Relaxed structures: amorphous SiO2/HfO2 with an oxide layer of 75% W and 25% Ga

Each slab has the added oxide between SiO2 below and HfO2 above. Learned potentials melted, quenched and relaxed it. DFT then relaxed only its middle, for up to 12 steps.

A slab (Ga2Hf24O117Si24W6), relaxed in r2SCAN:
173
Lattice="10.5 0 0 0 10.5 0 0 0 30" pbc="T T F"
O 1.498 8.148 5.069
O 4.139 8.991 5.198
O 9.318 9.075 5.17
O 6.758 9.815 5.438
O 3.448 6.298 5.488
Si 2.994 7.885 5.672
Si 0.307 8.926 5.86
O 0.81 10.486 5.963
Si 5.265 9.789 6.124
Si 8.231 9.89 6.097
O 5.073 0.924 6.299
O 8.931 0.849 6.488
O 4.364 3.748 6.529
O 0.397 2.699 6.741
Si 3.603 5.219 6.749
Si 0.012 1.104 6.851
Si 4.455 2.186 7.136
O 2.082 4.79 7.18
O 2.952 1.601 7.334
O 2.825 8.132 7.279
O 10.45 8.149 7.278
O 5.263 8.869 7.502
O 8.076 9.159 7.53
Si 1.056 3.74 7.849
O 4.382 6.175 7.857
O 8.307 6.559 7.949
Si 4.171 7.804 8.138
Si 9.045 8.014 8.107
O 0.596 0.721 8.349
O 5.297 2.321 8.535
O 6.665 4.502 8.65
Si 2.056 1.378 8.667
O 10.365 4.466 8.656
O 1.738 2.903 9.044
Si 7.558 5.737 9.116
Si 5.557 3.624 9.419
O 4.123 4.296 9.629
O 9.35 8.367 9.641
O 3.996 7.922 9.716
O 2.961 0.892 9.934
O 6.747 6.88 9.939
Si 0.115 4.839 10.319
O 8.352 4.89 10.316
O 1.726 5.085 10.336
O 6.193 3.373 10.883
Si 3.121 4.552 10.873
O 10.238 6.327 10.946
Si 9.679 7.828 11.123
Si 3.975 7.497 11.288
O 10.418 3.577 11.375
Si 3.095 1.429 11.493
Si 7.333 4.327 11.524
O 2.984 3.071 11.63
O 3.751 5.903 11.591
Si 6.806 7.125 11.562
O 0.232 8.848 11.822
O 8.238 7.823 11.943
O 5.439 7.902 11.913
O 2.845 8.468 11.898
O 1.931 0.502 12.192
O 4.515 1.036 12.211
O 6.737 5.647 12.234
Si 1.643 9.411 12.405
O 8.122 3.45 12.547
Si 9.706 3.171 12.786
O 9.649 1.689 13.425
Si 5.195 0.709 13.65
O 6.792 1.112 13.749
O 10.141 4.271 13.927
O 1.92 6.46 13.944
O 1.613 9.22 14.031
O 4.896 9.743 14.161
O 4.369 1.718 14.769
O 8.697 9.578 14.837
W 8.286 1.308 14.937
O 8.331 5.979 14.987
W 1.635 7.687 15.071
O 8.178 3.163 15.23
Si 9.117 4.563 15.164
O 10.338 7.49 15.293
O 6.608 7.945 15.292
W 8.399 7.902 15.478
Ga 5.016 8.758 15.709
O 3.409 7.863 15.792
O 9.999 1.292 16.03
O 4.318 5.289 16.107
O 7.395 0.881 16.333
W 4.041 1.496 16.547
O 9.875 4.549 16.588
O 1.079 9.505 16.641
O 4.667 10.377 16.825
O 1.778 6.696 16.901
O 2.286 1.53 16.978
O 8.565 7.987 17.218
W 0.373 0.415 17.363
O 5.065 2.665 17.386
W 3.756 6.268 17.366
Ga 0.681 5.327 17.49
O 5.075 7.645 17.489
O 2.316 4.603 17.995
O 9.408 10.276 18.151
O 4.524 5.253 18.855
O 0.079 2.299 18.96
O 1.178 0.066 19.113
O 7.253 2.188 19.184
O 10.467 4.952 19.212
O 3.338 7.357 19.181
O 6.956 9.876 19.231
O 7.227 4.655 19.269
O 7.04 7.388 19.253
O 0.136 7.821 19.301
Hf 8.653 8.589 19.311
O 3.584 2.473 19.432
Hf 5.542 3.358 19.398
O 3.697 9.908 19.376
Hf 1.796 3.332 19.514
Hf 5.35 8.603 19.488
Hf 8.855 3.416 19.602
Hf 1.929 8.697 19.7
Hf 7.155 0.747 20.7
Hf 7.075 6.029 20.741
Hf 0.152 0.818 20.776
Hf 3.659 0.857 20.788
Hf 3.658 6.006 20.751
Hf 0.071 6.247 20.811
O 5.455 1.9 20.891
O 8.81 7.192 20.943
O 8.956 1.961 21.011
O 1.997 4.632 21.048
O 5.279 7.203 20.988
O 8.994 9.893 21
O 1.791 1.937 21.076
O 1.877 7.184 21.135
O 5.334 4.602 21.168
O 8.92 4.65 21.23
O 5.416 9.902 21.241
O 1.847 9.881 21.312
O 0.15 0.523 22.873
O 3.635 0.515 22.867
O 7.155 0.517 22.872
O 0.151 5.772 22.868
O 3.651 5.768 22.871
O 7.133 5.771 22.873
O 0.145 3.249 23.07
O 3.644 3.239 23.054
O 7.139 3.245 23.06
O 0.15 8.495 23.06
O 3.648 8.491 23.062
O 7.151 8.495 23.07
Hf 1.898 4.362 23.351
Hf 5.39 4.364 23.355
Hf 8.892 4.36 23.353
Hf 1.899 9.613 23.353
Hf 5.398 9.606 23.352
Hf 8.901 9.614 23.359
Hf 3.642 1.775 24.449
Hf 0.146 1.776 24.456
Hf 7.142 1.778 24.451
Hf 0.15 7.028 24.451
Hf 3.647 7.024 24.455
Hf 7.146 7.024 24.457
O 1.894 0.484 24.828
O 5.392 0.484 24.815
O 8.9 0.486 24.83
O 1.899 5.735 24.823
O 5.392 5.732 24.833
O 8.895 5.735 24.819
O 1.899 2.927 24.879
O 5.389 2.925 24.879
O 8.888 2.925 24.878
O 1.897 8.177 24.881
O 5.396 8.174 24.882
O 8.902 8.175 24.882

A slab (Ga2Hf24O117Si24W6), relaxed in r2SCAN:
173
Lattice="10.5 0 0 0 10.5 0 0 0 30" pbc="T T F"
O 9.98 6.447 5.058
O 8.835 9.25 5.078
O 1.002 4.284 5.404
O 8.344 1.584 5.485
Si 9.176 7.733 5.696
O 3.7 4.014 5.821
O 8.813 4.104 5.799
O 4.013 0.08 5.859
O 2.123 1.965 5.924
Si 10.143 5.045 5.898
O 7.734 7.048 5.888
O 5.351 8.254 5.852
Si 8.335 0.041 6.007
O 6.27 3.27 6.069
Si 2.203 3.553 6.229
Si 7.845 2.907 6.32
O 1.362 9.98 6.283
O 6.756 10.362 6.346
O 5.545 5.747 6.439
Si 2.582 0.539 6.511
Si 5.262 9.753 6.475
Si 5.084 4.227 6.637
Si 6.294 7.138 6.569
O 10.095 8.07 6.993
O 9.394 0.018 7.262
Si 0.196 9.522 7.348
O 10.331 5.324 7.5
O 1.98 3.914 7.817
O 7.871 2.614 7.935
O 2.798 0.661 8.111
O 6.611 7.559 8.116
O 4.989 9.603 8.062
O 4.756 4.007 8.207
Si 0.583 4.335 8.547
O 10.26 2.956 8.72
O 0.914 9.46 8.797
Si 6.048 8.795 9.015
Si 8.832 2.441 9.222
Si 2.219 10.252 9.336
O 7.121 9.869 9.539
Si 4.439 4.201 9.762
O 9.049 0.98 9.877
O 3.087 9.039 9.934
O 0.613 5 10.014
O 3.891 2.747 10.213
O 3.325 5.3 10.253
O 8.219 3.388 10.352
O 5.417 8.152 10.364
O 5.756 4.764 10.549
O 2.045 0.779 10.551
Si 8.219 10.336 10.647
O 8.362 5.959 11.098
Si 4.045 8.568 11.121
O 8.972 8.995 11.142
Si 2.771 2.079 11.167
O 1.561 3.051 11.486
Si 0.771 4.433 11.545
Si 8.407 4.407 11.571
Si 3.188 5.762 11.828
O 7.616 0.502 12.013
O 3.458 7.337 11.952
Si 5.883 5.094 12.15
O 4.324 9.707 12.21
O 9.854 4.17 12.254
Hf 8.254 7.537 12.251
O 1.696 5.486 12.354
O 3.574 1.703 12.5
O 7.144 4.182 12.601
O 4.344 4.957 12.682
O 6.303 6.625 12.662
Si 4.215 0.444 13.23
Si 7.122 0.074 13.5
O 7.012 8.92 13.485
O 9.479 6.979 13.623
O 5.691 0.772 13.743
Ga 5.969 7.468 14.318
O 3.346 0.11 14.546
O 1.664 2.45 14.505
O 7.978 0.639 14.758
O 7.369 6.873 15.33
O 4.483 7.475 15.276
O 7.203 3.414 15.356
W 2.098 1.142 15.494
O 9.642 4.897 15.472
W 9.232 6.556 15.47
O 0.641 0.137 15.672
O 9.302 8.565 15.8
W 7.593 1.945 16.114
O 0.704 6.983 16.138
O 1.819 4.341 16.458
O 5.762 9.334 16.676
O 2.793 9.018 16.909
O 2.59 1.713 17.091
W 4.38 8.172 17.073
Hf 7.644 8.475 17.149
Hf 0.335 9.156 17.077
O 6.213 1.569 17.167
O 9.008 2.208 17.161
W 1.56 5.788 17.28
O 8.836 6.724 17.374
O 3.2 6.435 17.487
O 5.99 7.035 17.656
O 9.077 10.005 17.683
O 0.87 0.069 18.618
O 0.401 5.342 18.673
O 0.438 8.02 18.791
O 4.163 0.334 18.992
Hf 9.558 1.17 18.973
O 7.258 3.335 18.99
O 4.332 8.174 18.977
O 4.105 2.888 19.111
O 7.758 8.297 19.143
Hf 2.458 1.495 19.232
O 0.616 2.574 19.163
O 7.591 0.713 19.315
Hf 5.76 1.562 19.318
Hf 9.386 6.714 19.445
Ga 5.992 6.869 19.539
O 7.604 5.783 19.566
O 2.343 5.2 20.34
Hf 0.708 4.075 20.49
W 7.606 4.114 20.509
O 5.596 5.293 20.526
Hf 0.784 9.225 20.505
Hf 3.966 4.179 20.614
Hf 4.076 9.405 20.564
O 9.581 10.467 20.629
O 2.335 0.084 20.705
Hf 7.614 9.645 20.652
O 9.006 2.76 20.828
O 9.441 5.123 20.782
O 5.792 0.107 20.853
O 2.362 2.72 21.026
O 6.035 2.839 21.032
O 9.509 7.937 21.039
O 2.405 8.096 21.048
O 5.939 8.061 21.006
O 0.623 3.912 22.653
O 4.122 3.91 22.657
O 7.626 3.915 22.659
O 0.628 9.161 22.666
O 4.137 9.164 22.664
O 7.633 9.165 22.669
O 0.628 1.387 22.848
O 4.128 1.388 22.854
O 7.628 1.391 22.86
O 0.628 6.64 22.852
O 4.128 6.641 22.852
O 7.628 6.641 22.859
Hf 2.377 2.505 23.138
Hf 5.877 2.506 23.145
Hf 9.379 2.506 23.142
Hf 2.379 7.756 23.146
Hf 5.88 7.758 23.151
Hf 9.38 7.76 23.152
Hf 0.626 5.17 24.236
Hf 4.124 5.17 24.238
Hf 7.626 5.171 24.243
Hf 0.63 10.424 24.244
Hf 4.129 10.422 24.246
Hf 7.63 10.424 24.25
O 2.375 3.881 24.607
O 5.875 3.88 24.612
O 9.377 3.882 24.61
O 2.382 9.132 24.615
O 5.88 9.134 24.62
O 9.38 9.133 24.623
O 2.376 1.074 24.669
O 5.876 1.073 24.674
O 9.383 1.075 24.671
O 2.377 6.32 24.667
O 5.874 6.32 24.674
O 9.379 6.321 24.672

A slab (Ga2Hf24O117Si24W6), relaxed in r2SCAN:
173
Lattice="10.5 0 0 0 10.5 0 0 0 30" pbc="T T F"
O 6.786 10.088 5.16
O 1.712 0.873 5.288
O 9.535 0.22 5.365
O 4.285 0.281 5.353
O 4.627 8.132 5.419
O 7.779 2.079 5.719
O 3.583 2.873 5.712
O 4.343 5.45 5.667
O 2.183 6.984 5.735
Si 5.308 9.598 5.771
Si 8.001 0.454 5.898
Si 3.167 1.306 5.921
O 9.868 6.897 6.044
Si 0.483 0.132 6.1
Si 3.774 6.914 6.131
O 8.024 4.979 6.311
O 0.832 9.074 6.373
Si 4.42 4.039 6.495
Si 0.841 7.464 6.523
Si 7.532 3.424 6.643
O 5.934 3.531 6.702
Si 8.569 6.41 6.934
O 7.524 7.674 7.176
O 5.565 9.463 7.368
O 7.997 10.326 7.427
O 0.487 0.898 7.547
O 3.092 1.121 7.526
O 3.866 6.94 7.775
Si 7.041 9.083 7.929
O 8.294 2.97 7.995
O 3.903 4.361 8.009
O 1.005 6.893 8.046
O 9.058 6.115 8.444
Si 1.804 0.98 8.492
Si 3.947 5.738 8.882
O 2.023 9.822 8.86
Si 10.418 6.569 9.204
O 6.776 8.991 9.508
Si 8.084 2.668 9.56
O 5.377 5.884 9.662
O 2.88 5.797 10.05
O 2.169 1.342 10.058
O 7.015 1.538 10.056
O 0.391 5.302 10.088
O 9.542 2.305 10.212
O 10.382 7.854 10.237
O 7.515 3.982 10.328
Si 2.67 10.204 10.286
O 4.286 10.063 10.399
Si 5.711 9.316 10.716
Si 1.687 5.448 11.06
Si 5.77 6.389 11.149
O 7.394 6.228 11.425
O 5.312 7.905 11.366
O 1.89 9.35 11.426
Si 0.781 8.173 11.571
Si 6.836 1.25 11.685
Si 7.903 4.704 11.724
Si 9.545 2.52 11.836
O 6.558 10.163 11.789
O 1.985 4.12 11.881
O 1.478 6.764 11.997
O 9.386 4.149 12.086
O 4.996 5.528 12.312
O 8.262 1.673 12.375
O 5.6 1.989 12.374
O 0.387 2.091 12.575
O 10.328 8.626 12.821
Si 1.633 3.023 13.019
O 7.112 4.252 13.063
O 2.82 2.036 13.331
Si 5.811 5.018 13.622
Ga 4.527 2.163 13.779
O 7.803 8.356 13.937
O 1.179 3.936 14.319
O 10.151 6.418 14.424
W 9.473 8.144 14.403
O 4.966 3.936 14.505
O 6.341 6.269 14.488
O 2.562 6.074 15.049
O 5.643 9.082 15.062
W 0.944 5.359 15.47
O 4.622 1.59 15.56
O 10.055 9.277 15.627
W 6.426 7.711 15.696
O 9.69 4.414 16.005
O 7.292 2.925 16.104
Ga 5.457 3.133 16.198
O 8.347 7.55 16.21
O 5.009 6.862 16.513
O 0.879 7.142 16.567
O 3.147 8.994 16.583
O 1.845 1.333 16.709
Hf 3.018 7.09 16.81
Hf 3.498 0.378 16.944
O 9.579 1.769 17.142
W 8.716 3.409 17.11
O 1.478 4.742 17.067
O 6.41 8.642 17.529
Hf 9.915 8.127 17.597
O 5.099 4.021 17.675
O 5.41 0.833 18.007
O 7.938 4.824 18.026
Hf 0.737 1.463 18.347
O 10.267 9.875 18.583
O 10.131 3.476 18.711
O 2.853 6.404 18.733
O 2.706 0.173 18.813
O 7.6 2.598 18.95
O 8.353 7.575 18.861
O 0.073 6.658 18.958
O 2.113 3.04 19.128
O 5.961 6.488 19.125
Hf 6.254 4.423 19.24
Hf 1.112 4.92 19.212
W 6.576 8.159 19.257
O 7.496 10.093 19.311
W 6.358 1.133 19.5
O 5.33 2.681 20.003
O 4.795 8.496 19.96
O 10.249 1.387 20.335
Hf 9.041 3.153 20.55
Hf 3.756 6.671 20.502
Hf 9.235 10.155 20.512
Hf 3.455 3.193 20.608
O 4.749 4.924 20.604
Hf 9.24 6.717 20.597
Hf 3.382 10.035 20.577
O 5.263 0.342 20.658
O 10.221 4.862 20.788
O 7.64 4.715 20.894
O 2.323 4.978 20.958
O 7.397 8.138 21.02
O 10.068 8.431 20.982
O 2.638 1.364 21.145
O 7.729 1.375 21.074
O 2.498 8.287 21.066
O 3.573 3.095 22.699
O 8.825 3.091 22.695
O 3.574 6.593 22.697
O 8.823 6.589 22.696
O 3.573 10.091 22.698
O 8.823 10.089 22.696
O 1.045 3.091 22.894
O 6.296 3.09 22.893
O 1.046 6.592 22.892
O 6.295 6.59 22.891
O 1.046 10.092 22.893
O 6.294 10.09 22.891
Hf 2.158 1.342 23.182
Hf 7.408 1.34 23.178
Hf 2.158 4.843 23.182
Hf 7.409 4.84 23.178
Hf 2.159 8.342 23.181
Hf 7.408 8.341 23.178
Hf 4.823 3.09 24.283
Hf 10.071 3.09 24.282
Hf 4.822 6.59 24.282
Hf 10.071 6.589 24.281
Hf 4.822 10.089 24.282
Hf 10.072 10.089 24.282
O 0.716 1.34 24.706
O 3.524 1.343 24.656
O 5.967 1.34 24.704
O 8.774 1.343 24.653
O 0.715 4.84 24.704
O 3.524 4.847 24.657
O 5.967 4.839 24.703
O 8.774 4.842 24.654
O 0.716 8.341 24.705
O 3.525 8.343 24.657
O 5.968 8.339 24.701
O 8.774 8.341 24.653

A slab (Ga2Hf24O117Si24W6), relaxed in r2SCAN:
173
Lattice="10.5 0 0 0 10.5 0 0 0 30" pbc="T T F"
O 10.209 9.089 5.202
O 7.659 10.104 5.193
O 9.969 1.146 5.29
O 5.818 1.536 5.307
O 5.078 9.391 5.267
O 4.571 6.675 5.383
O 2.568 8.235 5.403
O 1.618 2.688 5.553
Si 9.177 10.267 5.723
Si 6.171 0 5.768
O 4.926 4.071 5.754
O 2.42 5.132 5.794
O 7.561 3.459 5.942
Si 4.148 8.184 5.857
Si 1.2 8.951 5.917
O 1.77 10.483 5.928
Si 0.911 1.338 6.059
Si 6.017 2.934 6.146
Si 4.015 5.354 6.171
Si 1.333 4.062 6.387
O 10.188 4.301 6.394
Si 8.727 3.839 7.031
O 0.701 8.116 7.221
O 6.209 0.022 7.398
O 9.097 10.41 7.363
O 4.386 8.223 7.479
O 0.667 1.459 7.658
O 5.759 2.565 7.717
O 4.184 5.686 7.78
O 1.819 3.884 7.909
O 8.077 5.046 7.892
O 8.884 2.545 8.004
Si 9.695 1.157 8.249
Si 5.887 1.155 8.508
Si 4.749 7.035 8.54
O 6.361 6.863 8.75
Si 0.97 7.788 8.755
O 1.399 6.233 8.961
Si 7.34 5.636 9.199
O 2.153 8.822 9.16
O 4.542 0.742 9.305
Si 1.736 4.682 9.287
O 7.033 1.29 9.656
O 9.849 0.75 9.781
O 10.271 8.108 9.802
O 6.358 4.633 10.035
O 4.102 7.42 10.01
O 0.568 3.948 10.148
O 3.103 4.501 10.137
O 8.563 5.973 10.214
Si 2.932 8.456 10.528
Si 4.236 0.691 10.903
O 3.479 2.077 11.244
O 3.463 9.811 11.221
Si 6.994 1.365 11.287
Si 9.836 0.676 11.388
Si 0.14 8.22 11.395
Si 3.361 3.671 11.511
O 1.752 7.83 11.511
Si 6.328 4.336 11.637
O 5.627 0.631 11.743
Si 0.475 3.577 11.729
O 6.993 2.879 11.843
Si 8.843 5.806 11.807
O 8.296 0.644 11.888
O 10.488 9.77 11.874
O 0.072 2.014 11.961
O 4.762 4.264 12.132
O 9.637 7.198 12.205
O 9.815 4.577 12.274
O 1.968 3.842 12.375
O 7.327 5.426 12.38
O 3.201 0.865 13.81
O 7.4 8.375 14.882
O 9.033 5.828 15.034
O 7.524 3.127 15.433
W 3.501 0.941 15.476
O 1.041 5.908 15.526
O 10.166 8.415 15.575
O 4.394 9.783 15.608
O 4.802 2.102 15.714
O 1.912 2.026 15.806
W 8.738 7.533 15.815
O 3.668 5.745 16.023
O 6.764 5.619 16.065
W 8.271 4.522 16.238
Ga 6.341 9.232 16.223
O 10.084 3.654 16.466
O 6.633 0.432 16.816
O 10.155 0.936 16.837
W 2.095 5.828 16.83
W 0.625 2.307 17.046
Hf 6.387 2.351 17.115
O 5.207 7.895 17.067
O 7.843 8.524 17.243
Ga 3.681 8.947 17.189
O 2.831 0.174 17.361
Hf 5.285 5.758 17.35
O 2.047 4.069 17.456
O 8.921 6.412 17.511
O 2.34 7.613 17.48
O 5.136 3.814 17.744
O 7.818 3.859 17.843
O 1.058 2.199 18.928
O 3.781 5.791 18.973
O 6.449 6.192 19.011
Hf 7.918 7.597 19.001
O 8.961 1.737 19.139
O 6.428 1.676 19.157
O 1.264 5.801 19.166
O 3.861 9.105 19.161
O 9.06 9.523 19.284
O 3.607 2.194 19.369
O 1.363 9.188 19.402
O 6.667 9.395 19.355
Hf 2.697 0.376 19.51
Hf 2.693 3.984 19.464
Hf 2.568 7.458 19.644
W 7.885 0.436 19.774
O 9.41 7.289 20.392
Hf 5.233 2.317 20.727
Hf 10.329 2.258 20.712
O 9.409 4.01 20.674
Hf 5.442 5.689 20.738
Hf 10.49 5.617 20.763
Hf 5.251 9.094 20.77
Hf 10.458 9.191 20.756
O 4.176 0.374 20.938
O 4.109 4.1 20.886
O 4.099 7.378 20.992
O 1.302 0.567 21.103
O 1.414 3.88 21.098
O 9.195 0.489 21.225
O 6.531 3.953 21.206
O 6.668 7.482 21.209
O 6.7 0.529 21.264
O 1.306 7.447 21.261
O 0.213 2.215 22.854
O 5.464 2.218 22.858
O 0.218 5.718 22.857
O 5.467 5.716 22.858
O 0.216 9.22 22.857
O 5.467 9.219 22.859
O 2.742 2.217 23.056
O 7.992 2.216 23.054
O 2.746 5.715 23.055
O 7.995 5.717 23.052
O 2.745 9.217 23.055
O 7.993 9.217 23.061
Hf 1.631 0.466 23.34
Hf 6.881 0.467 23.344
Hf 1.631 3.967 23.341
Hf 6.881 3.966 23.341
Hf 1.633 7.466 23.341
Hf 6.882 7.466 23.343
Hf 4.217 2.216 24.446
Hf 9.468 2.215 24.442
Hf 4.219 5.715 24.445
Hf 9.468 5.715 24.442
Hf 4.219 9.217 24.444
Hf 9.471 9.216 24.445
O 0.267 0.467 24.814
O 5.515 0.468 24.816
O 0.264 3.966 24.812
O 5.514 3.965 24.815
O 0.266 7.468 24.813
O 5.515 7.465 24.815
O 3.073 0.467 24.867
O 8.325 0.468 24.869
O 3.072 3.967 24.87
O 8.323 3.967 24.865
O 3.075 7.467 24.866
O 8.324 7.464 24.869

A slab (Ga2Hf24O117Si24W6), relaxed in r2SCAN:
173
Lattice="10.5 0 0 0 10.5 0 0 0 31" pbc="T T F"
O 7.376 3.233 5.363
O 6.539 0.26 5.771
Si 7.037 1.801 6.149
O 9.09 5.178 6.264
O 6.461 5.6 6.317
Si 7.638 4.477 6.404
O 8.537 1.467 6.676
O 10.352 9.984 6.733
O 4.227 7.091 6.777
O 6.605 8.215 6.836
O 5.668 2.308 6.888
O 0.634 2.072 6.957
O 10.481 7.232 6.992
Si 6.073 9.755 6.988
Si 5.798 6.813 7.146
O 4.453 9.65 7.125
Si 9.944 0.983 7.263
O 2.06 8.692 7.258
O 3.15 3.108 7.354
O 0.946 4.693 7.365
Si 10.15 5.696 7.389
Si 0.469 8.68 7.509
Si 3.575 8.362 7.595
Si 1.544 3.213 7.694
O 7.687 3.846 7.902
Si 4.573 2.698 8.014
O 6.627 10.364 8.404
O 5.784 6.479 8.754
O 9.738 0.863 8.863
O 5.279 3.87 8.929
O 9.519 5.755 8.882
O 4.537 1.378 8.97
O 0.088 8.867 9.091
O 3.736 7.984 9.184
O 1.504 2.949 9.282
Si 6.876 3.673 9.287
Si 5.978 0.838 9.536
O 6.962 2.119 9.823
Si 4.989 7.272 9.946
Si 10.383 10.255 9.911
O 1.298 0.458 10.347
O 7.523 4.752 10.321
Si 8.91 5.628 10.351
Si 1.688 2.012 10.628
O 6.165 8.185 10.591
O 5.319 0.059 10.754
O 8.831 7.132 10.908
O 4.231 6.616 11.248
O 9.556 9.707 11.204
O 9.944 4.837 11.287
O 3.135 2.116 11.399
O 0.557 2.502 11.706
Si 5.92 9.389 11.67
Si 9.356 8.251 11.942
Si 0.259 3.967 12.322
O 7.153 10.07 12.367
Si 4.197 7.281 12.744
O 0.3 7.922 12.663
O 4.834 8.759 12.716
Si 3.972 2.238 12.799
O 1.652 4.624 12.787
O 4.514 3.761 12.997
O 8.338 8.043 13.194
O 5.062 1.194 13.255
O 2.751 7.491 13.5
O 7.974 2.035 13.554
O 9.932 3.825 13.742
O 5.056 6.276 13.68
Ga 6.785 0.659 13.798
O 1.576 10.085 13.892
O 2.736 2.103 13.969
Si 4.828 4.781 14.215
W 1.142 7.953 14.376
Si 9.075 2.657 14.475
Ga 1.716 4.737 14.565
Si 8.415 8.652 14.684
W 1.51 1.059 14.81
O 10.247 1.533 14.876
O 0.778 6.283 14.918
O 10.013 8.779 15.009
O 7.546 9.928 15.015
O 6.096 4.337 15.101
O 3.494 4.816 15.194
O 6.296 1.688 15.686
O 8.005 7.368 15.696
O 8.461 3.235 15.893
O 1.569 3.451 15.95
O 1.775 8.507 16.012
O 2.002 0.575 16.416
W 6.671 3.142 16.492
O 5.135 9.899 16.718
O 4.72 3.39 17.046
W 2.996 3.846 17.105
W 8.314 6.497 17.266
O 9.829 5.661 17.363
O 7.056 5.251 17.458
O 2.852 5.458 17.806
Hf 1.738 9.37 17.878
O 3.453 7.996 17.988
O 6.922 2.499 18.2
W 4.877 9.192 18.227
O 2.513 2.758 18.418
O 6.11 7.824 18.377
O 8.726 7.711 18.571
O 0.544 0.15 18.797
O 3.248 10.345 18.824
O 1.21 7.825 19.163
Hf 2.934 6.59 19.551
O 5.604 10.305 19.589
O 8.237 0.141 19.822
O 4.768 5.389 19.786
O 1.255 5.419 19.875
O 8.141 5.693 19.946
Hf 10.084 6.7 19.86
Hf 6.732 1.629 20.037
O 4.763 2.355 19.976
Hf 9.999 1.188 20.087
Hf 2.942 1.541 20.14
Hf 6.309 6.686 20.093
O 8.682 2.735 20.265
O 4.266 7.918 20.461
O 1.026 2.417 20.563
O 9.652 7.975 21.213
O 6.698 8.235 21.296
Hf 4.773 4.047 21.366
Hf 8.176 4.304 21.412
O 6.555 3.039 21.527
Hf 1.44 4.216 21.467
Hf 8.361 9.432 21.451
Hf 4.951 9.522 21.454
O 3.342 0.235 21.663
O 3.092 3.004 21.668
O 9.9 0.328 21.849
O 10.046 5.184 21.772
O 3.034 5.553 21.758
O 6.568 0.305 21.881
O 6.444 5.519 21.861
O 1.306 4.331 23.522
O 4.8 4.332 23.521
O 8.303 4.336 23.516
O 1.301 9.582 23.519
O 4.809 9.583 23.517
O 8.3 9.584 23.519
O 1.302 1.607 23.719
O 4.806 1.607 23.712
O 8.304 1.612 23.703
O 1.306 6.857 23.714
O 4.803 6.859 23.71
O 8.303 6.86 23.712
Hf 3.053 0.495 24.002
Hf 6.555 0.492 24.001
Hf 10.051 0.494 24.002
Hf 3.054 5.742 24.006
Hf 6.552 5.744 24.001
Hf 10.053 5.745 24.002
Hf 1.303 3.08 25.106
Hf 4.805 3.077 25.103
Hf 8.303 3.078 25.098
Hf 1.304 8.328 25.102
Hf 4.805 8.328 25.101
Hf 8.302 8.329 25.103
O 3.055 1.929 25.529
O 6.558 1.927 25.526
O 10.048 1.931 25.529
O 3.053 4.37 25.48
O 6.552 4.369 25.472
O 10.052 4.372 25.473
O 3.055 7.181 25.529
O 6.552 7.178 25.529
O 10.053 7.18 25.528
O 3.053 9.621 25.47
O 6.553 9.621 25.477
O 10.048 9.622 25.474
